Relaxed structures from a DFT study of Al on Ga's site at the threading edge (a-type) dislocation in GaN (P63mc)

They can include metastable forms and reference structures, such as a clean host or a free molecule. Learned potentials proposed many of the starting structures, and made any amorphous part.

Carriers that the clean core traps (340 Ga and 340 N atoms, charge +2), relaxed in r2SCAN:
680
Lattice="27.1075 0 -0.0001 1.6682 27.6389 -0.0003 0 0 10.3674" pbc="T T T"
Ga 19.467 0.206 0.001
Ga 22.828 0.232 0.001
Ga 16.1 0.305 0
Ga 26.227 0.372 0.001
Ga 2.531 0.545 0
Ga 12.7 0.497 -0.001
Ga 5.933 0.691 -0.001
Ga 25.764 11.252 -0.001
Ga 24.207 13.949 0.001
Ga 3.05 14.492 -0.001
Ga 1.47 17.215 0.008
Ga 4.526 17.372 0
Ga 26.854 19.942 0.001
Ga 15.452 19.981 -0.001
Ga 2.868 20.084 0
Ga 6.029 20.168 0
Ga 21.068 22.355 0.035
Ga 24.686 22.526 0
Ga 17.539 22.592 0.003
Ga 28.097 22.717 0.007
Ga 4.319 22.848 0.002
Ga 14.18 22.779 -0.001
Ga 7.609 22.907 -0.001
Ga 22.824 25.119 0.009
Ga 19.409 25.162 0.006
Ga 26.263 25.277 0.005
Ga 15.988 25.365 0.003
Ga 2.564 25.451 0.003
Ga 12.608 25.543 0
Ga 5.937 25.584 0
Ga 9.272 25.62 -0.001
N 21.513 19.53 1.732
N 23.061 19.884 1.806
N 18.027 8.431 1.942
N 21.159 8.369 1.943
N 24.301 8.409 1.944
N 14.936 8.582 1.94
N 27.411 8.55 1.943
N 3.326 8.784 1.934
N 11.921 8.797 1.931
N 6.143 9.191 1.883
N 9.106 9.192 1.882
N 22.701 11.144 1.937
N 19.634 11.171 1.934
N 16.603 11.332 1.935
N 25.753 11.268 1.939
N 1.635 11.518 1.938
N 13.612 11.552 1.932
N 4.567 11.826 1.921
N 10.679 11.835 1.916
N 7.624 11.95 1.912
N 21.176 13.89 1.923
N 24.197 13.956 1.933
N 18.181 14.071 1.929
N 27.158 14.248 1.942
N 15.202 14.315 1.932
N 3.023 14.521 1.938
N 12.22 14.541 1.929
N 6.076 14.664 1.93
N 9.168 14.669 1.928
N 22.692 16.607 1.906
N 19.764 16.777 1.919
N 25.568 16.946 1.939
N 16.808 17.069 1.929
N 13.794 17.271 1.935
N 4.511 17.385 1.942
N 7.62 17.438 1.938
N 10.728 17.399 1.936
N 18.613 19.789 1.93
N 15.502 19.982 1.943
N 2.852 20.083 1.949
N 12.368 20.111 1.945
N 6.023 20.163 1.948
N 9.202 20.174 1.946
N 19.469 0.173 1.968
N 22.823 0.194 1.967
N 16.106 0.272 1.967
N 26.218 0.327 1.964
N 2.523 0.503 1.964
N 12.708 0.461 1.966
N 9.305 0.649 1.97
N 5.93 0.663 1.969
N 17.83 2.922 1.959
N 21.145 2.885 1.959
N 24.475 2.935 1.959
N 14.486 3.046 1.961
N 0.741 3.068 1.96
N 11.085 3.246 1.966
N 4.159 3.26 1.965
N 7.624 3.446 1.979
N 19.522 5.623 1.952
N 22.783 5.62 1.953
N 16.258 5.706 1.954
N 26.065 5.699 1.954
N 2.284 5.861 1.958
N 12.955 5.864 1.958
N 5.698 6.138 1.969
N 9.551 6.138 1.969
N 1.442 17.237 1.954
N 26.787 19.928 1.954
N 21.077 22.356 2.012
N 24.66 22.453 1.978
N 17.557 22.555 1.969
N 28.076 22.668 1.969
N 4.31 22.821 1.96
N 14.188 22.753 1.96
N 7.605 22.887 1.957
N 10.888 22.865 1.956
N 19.413 25.133 1.977
N 22.822 25.078 1.981
N 26.251 25.225 1.969
N 15.999 25.327 1.968
N 2.552 25.405 1.965
N 12.615 25.513 1.964
N 5.93 25.553 1.963
N 9.272 25.594 1.963
Ga 19.479 2.03 2.59
Ga 22.818 2.049 2.59
Ga 16.132 2.125 2.59
Ga 26.19 2.171 2.591
Ga 2.488 2.346 2.593
Ga 12.746 2.311 2.592
Ga 5.919 2.526 2.596
Ga 9.324 2.513 2.595
Ga 21.151 4.728 2.588
Ga 17.869 4.767 2.587
Ga 24.442 4.776 2.588
Ga 0.659 4.904 2.589
Ga 14.567 4.889 2.587
Ga 4.052 5.098 2.593
Ga 11.193 5.09 2.591
Ga 7.628 5.315 2.631
Ga 16.428 7.544 2.588
Ga 19.573 7.46 2.588
Ga 22.742 7.455 2.589
Ga 25.905 7.532 2.59
Ga 1.912 7.68 2.591
Ga 13.335 7.692 2.587
Ga 4.925 7.9 2.589
Ga 10.328 7.904 2.587
Ga 21.159 10.193 2.589
Ga 24.263 10.233 2.592
Ga 18.069 10.261 2.587
Ga 15.031 10.422 2.585
Ga 27.327 10.38 2.592
Ga 3.213 10.62 2.586
Ga 12.042 10.64 2.58
Ga 6.126 10.98 2.582
Ga 9.127 10.983 2.58
Ga 22.701 12.946 2.594
Ga 19.625 12.98 2.587
Ga 25.76 13.078 2.597
Ga 16.611 13.165 2.582
Ga 1.632 13.349 2.591
Ga 13.633 13.396 2.58
Ga 4.594 13.635 2.588
Ga 10.661 13.646 2.582
Ga 7.627 13.747 2.584
Ga 21.166 15.663 2.587
Ga 24.228 15.724 2.606
Ga 18.174 15.89 2.579
Ga 27.181 16.055 2.606
Ga 15.223 16.157 2.581
Ga 3.037 16.343 2.596
Ga 12.221 16.367 2.584
Ga 6.085 16.48 2.589
Ga 9.165 16.487 2.585
Ga 19.875 18.563 2.587
Ga 16.947 18.906 2.578
Ga 1.379 19.07 2.602
Ga 13.883 19.104 2.585
Ga 4.473 19.212 2.592
Ga 10.765 19.227 2.586
Ga 7.619 19.264 2.587
Ga 19.187 21.583 2.594
Ga 22.922 21.652 2.639
Ga 15.792 21.802 2.588
Ga 26.453 21.752 2.612
Ga 2.695 21.911 2.595
Ga 12.499 21.94 2.587
Ga 5.979 21.995 2.59
Ga 9.239 22.006 2.587
Ga 21.093 24.24 2.597
Ga 24.583 24.334 2.591
Ga 17.65 24.405 2.592
Ga 28.005 24.513 2.594
Ga 14.258 24.593 2.591
Ga 4.277 24.66 2.592
Ga 7.609 24.727 2.59
Ga 10.923 24.705 2.59
Ga 19.435 27.002 2.593
Ga 22.817 26.956 2.594
Ga 26.219 27.079 2.593
Ga 2.523 27.249 2.593
Ga 16.034 27.179 2.592
Ga 5.924 27.401 2.592
Ga 9.282 27.446 2.592
Ga 12.638 27.364 2.591
Ga 7.626 8.463 2.71
Ga 22.705 18.259 2.716
Ga 25.648 18.659 2.688
N 21.152 4.745 4.545
N 17.874 4.781 4.545
N 24.439 4.797 4.545
N 0.652 4.929 4.547
N 14.575 4.905 4.547
N 16.438 7.54 4.532
N 19.577 7.465 4.535
N 22.741 7.464 4.536
N 25.896 7.538 4.534
N 1.891 7.676 4.529
N 13.355 7.678 4.527
N 4.888 7.876 4.518
N 10.364 7.875 4.516
N 7.626 8.166 4.502
N 21.161 10.197 4.53
N 24.266 10.237 4.532
N 18.067 10.254 4.528
N 15.024 10.402 4.525
N 27.33 10.375 4.532
N 3.218 10.607 4.526
N 12.034 10.618 4.521
N 6.14 10.938 4.5
N 9.111 10.94 4.498
N 19.622 12.98 4.522
N 22.708 12.961 4.529
N 16.593 13.14 4.52
N 25.768 13.088 4.533
N 1.637 13.343 4.533
N 13.617 13.372 4.523
N 4.605 13.615 4.521
N 10.645 13.623 4.516
N 7.625 13.727 4.513
N 21.171 15.684 4.508
N 24.226 15.775 4.529
N 18.145 15.855 4.508
N 15.208 16.134 4.525
N 27.151 16.086 4.545
N 3.034 16.33 4.535
N 12.208 16.349 4.525
N 6.084 16.469 4.528
N 9.158 16.474 4.525
N 19.76 18.518 4.476
N 25.45 18.81 4.547
N 16.91 18.887 4.518
N 1.35 19.06 4.545
N 13.871 19.092 4.532
N 4.466 19.207 4.54
N 10.76 19.221 4.535
N 7.615 19.262 4.536
N 12.506 21.949 4.549
N 5.975 22.004 4.549
N 9.24 22.016 4.547
N 19.48 2.048 4.554
N 16.133 2.145 4.554
N 22.819 2.071 4.553
N 26.19 2.203 4.552
N 12.745 2.338 4.557
N 2.487 2.38 4.556
N 5.92 2.549 4.566
N 9.322 2.535 4.566
N 4.046 5.126 4.556
N 11.198 5.113 4.556
N 7.626 5.327 4.59
N 22.659 18.409 4.555
N 23.037 21.488 4.595
N 19.202 21.557 4.574
N 26.458 21.746 4.575
N 15.808 21.806 4.557
N 2.687 21.915 4.557
N 21.11 24.214 4.576
N 17.657 24.424 4.562
N 24.582 24.358 4.56
N 28.003 24.542 4.558
N 14.262 24.615 4.556
N 4.275 24.683 4.555
N 7.609 24.746 4.553
N 10.924 24.724 4.553
N 19.438 27.013 4.562
N 22.816 26.969 4.563
N 26.221 27.11 4.557
N 16.034 27.205 4.558
N 2.525 27.283 4.556
N 5.926 27.428 4.558
N 12.636 27.389 4.558
N 9.282 27.468 4.558
Ga 19.467 0.207 5.186
Ga 22.828 0.234 5.186
Ga 16.099 0.306 5.185
Ga 26.228 0.373 5.185
Ga 2.531 0.545 5.184
Ga 12.7 0.498 5.183
Ga 5.933 0.691 5.183
Ga 9.302 0.675 5.183
Ga 17.828 2.947 5.18
Ga 21.146 2.911 5.18
Ga 24.478 2.966 5.18
Ga 0.744 3.104 5.179
Ga 14.482 3.074 5.178
Ga 4.162 3.297 5.179
Ga 11.081 3.28 5.178
Ga 7.624 3.459 5.181
Ga 19.523 5.633 5.176
Ga 22.783 5.633 5.177
Ga 16.26 5.714 5.173
Ga 26.063 5.713 5.175
Ga 2.28 5.874 5.17
Ga 12.96 5.873 5.168
Ga 5.703 6.165 5.166
Ga 9.548 6.163 5.165
Ga 18.025 8.42 5.177
Ga 21.159 8.364 5.179
Ga 24.301 8.403 5.18
Ga 27.409 8.537 5.181
Ga 14.937 8.561 5.176
Ga 3.322 8.761 5.178
Ga 11.928 8.771 5.174
Ga 6.177 9.131 5.154
Ga 9.075 9.132 5.152
Ga 22.704 11.132 5.184
Ga 19.625 11.152 5.18
Ga 16.585 11.301 5.175
Ga 25.764 11.252 5.186
Ga 1.651 11.492 5.181
Ga 13.597 11.522 5.172
Ga 4.593 11.793 5.173
Ga 10.657 11.802 5.168
Ga 7.626 11.921 5.168
Ga 21.165 13.872 5.186
Ga 24.208 13.947 5.195
Ga 18.145 14.024 5.175
Ga 27.182 14.226 5.192
Ga 15.174 14.281 5.173
Ga 3.051 14.492 5.184
Ga 12.198 14.514 5.174
Ga 6.089 14.644 5.177
Ga 9.161 14.65 5.174
Ga 22.673 16.589 5.22
Ga 19.694 16.69 5.172
Ga 25.584 16.947 5.228
Ga 16.766 17.037 5.176
Ga 1.474 17.214 5.197
Ga 13.77 17.249 5.177
Ga 4.527 17.371 5.186
Ga 7.622 17.428 5.18
Ga 10.717 17.386 5.178
Ga 18.478 19.785 5.177
Ga 23.877 19.754 5.19
Ga 26.878 19.945 5.216
Ga 15.462 19.975 5.178
Ga 2.873 20.084 5.193
Ga 12.354 20.11 5.18
Ga 6.031 20.167 5.184
Ga 9.201 20.177 5.18
Ga 24.702 22.543 5.213
Ga 17.535 22.597 5.2
Ga 28.104 22.72 5.195
Ga 4.321 22.849 5.187
Ga 14.179 22.778 5.185
Ga 7.61 22.907 5.183
Ga 10.886 22.884 5.182
Ga 22.827 25.121 5.196
Ga 19.405 25.167 5.196
Ga 26.265 25.281 5.192
Ga 15.987 25.367 5.188
Ga 2.565 25.452 5.187
Ga 12.608 25.543 5.184
Ga 5.937 25.584 5.184
Ga 9.272 25.62 5.183
Ga 21.039 22.377 5.251
Ga 21.203 19.242 5.361
N 26.221 0.332 7.148
N 2.524 0.506 7.148
N 12.709 0.461 7.15
N 17.83 2.923 7.143
N 21.145 2.887 7.143
N 24.476 2.937 7.143
N 14.486 3.045 7.144
N 0.742 3.071 7.144
N 11.085 3.246 7.149
N 4.16 3.261 7.149
N 19.523 5.624 7.136
N 22.784 5.622 7.136
N 16.258 5.705 7.137
N 26.065 5.702 7.138
N 2.283 5.863 7.142
N 12.955 5.863 7.141
N 18.027 8.43 7.125
N 21.16 8.373 7.127
N 24.301 8.414 7.128
N 14.934 8.578 7.123
N 27.41 8.555 7.127
N 3.325 8.786 7.118
N 11.92 8.795 7.115
N 6.143 9.19 7.067
N 9.105 9.191 7.065
N 19.633 11.172 7.118
N 22.701 11.155 7.122
N 16.597 11.322 7.117
N 25.75 11.281 7.125
N 1.634 11.523 7.123
N 13.609 11.549 7.116
N 4.568 11.825 7.104
N 10.677 11.833 7.1
N 7.623 11.948 7.096
N 21.17 13.906 7.113
N 18.162 14.048 7.11
N 24.193 13.99 7.123
N 15.193 14.308 7.116
N 27.156 14.267 7.132
N 3.026 14.519 7.121
N 12.215 14.538 7.112
N 6.077 14.662 7.114
N 9.166 14.668 7.111
N 22.664 16.648 7.112
N 19.702 16.725 7.089
N 16.778 17.062 7.119
N 1.456 17.237 7.135
N 13.778 17.27 7.119
N 4.515 17.383 7.127
N 7.619 17.437 7.122
N 10.721 17.399 7.12
N 18.446 19.796 7.105
N 23.912 19.75 7.108
N 26.882 19.938 7.149
N 15.441 19.988 7.12
N 2.871 20.08 7.137
N 12.345 20.114 7.126
N 6.027 20.164 7.131
N 9.196 20.176 7.128
N 4.315 22.825 7.144
N 14.182 22.757 7.144
N 7.606 22.889 7.14
N 10.885 22.867 7.14
N 2.557 25.413 7.148
N 12.614 25.515 7.148
N 5.931 25.555 7.147
N 9.271 25.596 7.147
N 19.469 0.175 7.151
N 22.823 0.198 7.151
N 16.109 0.269 7.151
N 9.305 0.649 7.153
N 5.931 0.665 7.153
N 7.624 3.447 7.163
N 5.698 6.139 7.153
N 9.551 6.137 7.153
N 25.571 17.008 7.156
N 21.205 19.485 7.156
N 21.096 22.331 7.193
N 24.697 22.498 7.165
N 17.553 22.558 7.16
N 28.097 22.686 7.152
N 19.422 25.125 7.164
N 22.825 25.084 7.165
N 26.256 25.236 7.155
N 16 25.328 7.152
Ga 19.712 18.526 7.733
Ga 22.65 18.45 7.709
Ga 23.02 21.468 7.731
Ga 19.479 2.031 7.774
Ga 16.133 2.124 7.774
Ga 22.818 2.051 7.774
Ga 26.19 2.174 7.775
Ga 2.488 2.349 7.777
Ga 12.746 2.311 7.776
Ga 5.919 2.527 7.779
Ga 9.324 2.514 7.779
Ga 21.151 4.73 7.772
Ga 17.87 4.767 7.771
Ga 24.442 4.778 7.772
Ga 0.659 4.906 7.772
Ga 14.568 4.888 7.77
Ga 4.052 5.1 7.777
Ga 11.193 5.089 7.775
Ga 7.628 5.315 7.815
Ga 16.428 7.543 7.771
Ga 19.574 7.461 7.772
Ga 22.743 7.458 7.773
Ga 25.904 7.535 7.774
Ga 1.911 7.683 7.774
Ga 13.333 7.689 7.771
Ga 4.924 7.901 7.772
Ga 10.327 7.903 7.771
Ga 21.161 10.198 7.773
Ga 24.262 10.24 7.776
Ga 18.069 10.26 7.77
Ga 15.027 10.417 7.768
Ga 27.324 10.387 7.775
Ga 3.211 10.623 7.769
Ga 12.04 10.637 7.764
Ga 6.126 10.979 7.765
Ga 9.125 10.981 7.763
Ga 19.624 12.985 7.769
Ga 22.7 12.965 7.774
Ga 25.754 13.1 7.778
Ga 16.599 13.151 7.766
Ga 1.625 13.36 7.774
Ga 13.626 13.391 7.764
Ga 4.593 13.633 7.772
Ga 10.657 13.644 7.766
Ga 7.626 13.745 7.767
Ga 21.155 15.696 7.773
Ga 24.212 15.788 7.786
Ga 18.141 15.861 7.761
Ga 15.202 16.149 7.764
Ga 27.157 16.101 7.784
Ga 3.036 16.342 7.778
Ga 12.211 16.364 7.767
Ga 6.085 16.478 7.772
Ga 9.162 16.485 7.769
Ga 16.866 18.906 7.77
Ga 25.462 18.854 7.797
Ga 1.377 19.068 7.788
Ga 13.85 19.104 7.769
Ga 4.479 19.211 7.776
Ga 10.753 19.227 7.77
Ga 7.618 19.264 7.771
Ga 19.188 21.532 7.762
Ga 15.787 21.799 7.766
Ga 26.476 21.753 7.775
Ga 2.7 21.908 7.776
Ga 12.495 21.942 7.769
Ga 5.981 21.995 7.773
Ga 9.238 22.007 7.771
Ga 21.113 24.21 7.781
Ga 24.582 24.338 7.781
Ga 17.655 24.401 7.776
Ga 28.009 24.522 7.778
Ga 14.258 24.595 7.774
Ga 4.278 24.662 7.776
Ga 7.61 24.728 7.774
Ga 10.922 24.707 7.773
Ga 19.439 26.996 7.776
Ga 22.815 26.956 7.777
Ga 26.22 27.084 7.777
Ga 16.035 27.178 7.775
Ga 2.525 27.253 7.777
Ga 5.925 27.402 7.776
Ga 9.282 27.447 7.775
Ga 12.638 27.365 7.775
Ga 7.625 8.461 7.894
N 22.67 18.386 9.61
N 19.48 2.047 9.738
N 16.134 2.144 9.738
N 22.819 2.07 9.737
N 26.19 2.202 9.736
N 12.745 2.338 9.74
N 2.488 2.38 9.74
N 5.92 2.549 9.75
N 9.322 2.535 9.75
N 21.152 4.744 9.729
N 17.874 4.781 9.729
N 24.439 4.796 9.729
N 0.652 4.929 9.731
N 14.575 4.905 9.73
N 4.046 5.126 9.74
N 11.198 5.112 9.74
N 16.437 7.539 9.716
N 19.577 7.464 9.718
N 22.741 7.463 9.719
N 25.896 7.537 9.718
N 1.891 7.676 9.713
N 13.355 7.677 9.711
N 4.887 7.876 9.701
N 10.364 7.875 9.7
N 7.625 8.165 9.687
N 21.161 10.196 9.714
N 24.266 10.236 9.716
N 18.066 10.252 9.711
N 15.023 10.399 9.71
N 27.33 10.375 9.715
N 3.218 10.608 9.709
N 12.033 10.618 9.705
N 6.14 10.939 9.684
N 9.111 10.939 9.682
N 19.62 12.976 9.705
N 22.709 12.959 9.71
N 16.587 13.133 9.706
N 25.768 13.088 9.715
N 1.635 13.345 9.717
N 13.615 13.371 9.708
N 4.604 13.615 9.705
N 10.643 13.623 9.7
N 7.624 13.727 9.697
N 21.162 15.682 9.701
N 18.131 15.838 9.698
N 24.227 15.772 9.714
N 15.201 16.132 9.709
N 27.15 16.092 9.727
N 3.033 16.331 9.721
N 12.205 16.349 9.71
N 6.083 16.469 9.712
N 9.157 16.474 9.709
N 19.664 18.463 9.652
N 16.888 18.891 9.719
N 1.344 19.06 9.741
N 13.862 19.093 9.72
N 4.464 19.207 9.726
N 10.757 19.222 9.72
N 7.613 19.262 9.721
N 19.21 21.538 9.75
N 23.019 21.491 9.71
N 15.806 21.806 9.738
N 2.684 21.916 9.741
N 12.505 21.949 9.732
N 5.974 22.005 9.733
N 9.239 22.016 9.731
N 17.66 24.421 9.747
N 28.003 24.543 9.744
N 14.262 24.616 9.74
N 4.275 24.683 9.739
N 7.609 24.746 9.737
N 10.924 24.724 9.737
N 19.439 27.011 9.746
N 22.815 26.968 9.748
N 26.22 27.109 9.742
N 16.035 27.204 9.742
N 2.525 27.283 9.74
N 5.926 27.428 9.742
N 12.636 27.389 9.742
N 9.282 27.468 9.742
N 7.626 5.326 9.774
N 25.412 18.846 9.771
N 26.457 21.752 9.752
N 21.112 24.207 9.763
N 24.578 24.355 9.754
Ga 5.703 6.165 10.35
Ga 9.548 6.163 10.349
Ga 6.177 9.131 10.337
Ga 9.075 9.132 10.336
Ga 22.674 16.619 10.346
Ga 21.185 19.2 10.301
Ga 23.791 19.756 10.293
Ga 9.302 0.675 10.366
Ga 17.828 2.947 10.363
Ga 21.146 2.91 10.364
Ga 24.478 2.965 10.363
Ga 0.744 3.103 10.363
Ga 14.483 3.074 10.362
Ga 4.162 3.297 10.363
Ga 11.081 3.28 10.362
Ga 7.624 3.459 10.364
Ga 19.523 5.633 10.36
Ga 22.783 5.632 10.36
Ga 16.26 5.713 10.357
Ga 26.063 5.713 10.359
Ga 2.28 5.874 10.354
Ga 12.96 5.872 10.352
Ga 18.025 8.419 10.361
Ga 21.159 8.363 10.362
Ga 24.301 8.402 10.363
Ga 27.409 8.537 10.364
Ga 14.936 8.56 10.36
Ga 3.321 8.761 10.361
Ga 11.928 8.77 10.358
Ga 19.624 11.15 10.362
Ga 22.704 11.131 10.365
Ga 16.583 11.297 10.36
Ga 1.65 11.493 10.362
Ga 13.596 11.522 10.356
Ga 4.593 11.793 10.356
Ga 10.657 11.802 10.352
Ga 7.626 11.921 10.351
Ga 21.166 13.869 10.361
Ga 18.141 14.014 10.361
Ga 27.178 14.231 10.364
Ga 15.173 14.28 10.356
Ga 12.196 14.513 10.358
Ga 6.089 14.644 10.361
Ga 9.16 14.65 10.358
Ga 19.679 16.669 10.364
Ga 16.761 17.036 10.355
Ga 25.578 16.973 10.356
Ga 13.767 17.249 10.361
Ga 7.621 17.429 10.364
Ga 10.715 17.386 10.362
Ga 18.472 19.781 10.359
Ga 12.35 20.111 10.366
Ga 9.199 20.178 10.365
Ga 10.886 22.884 10.365
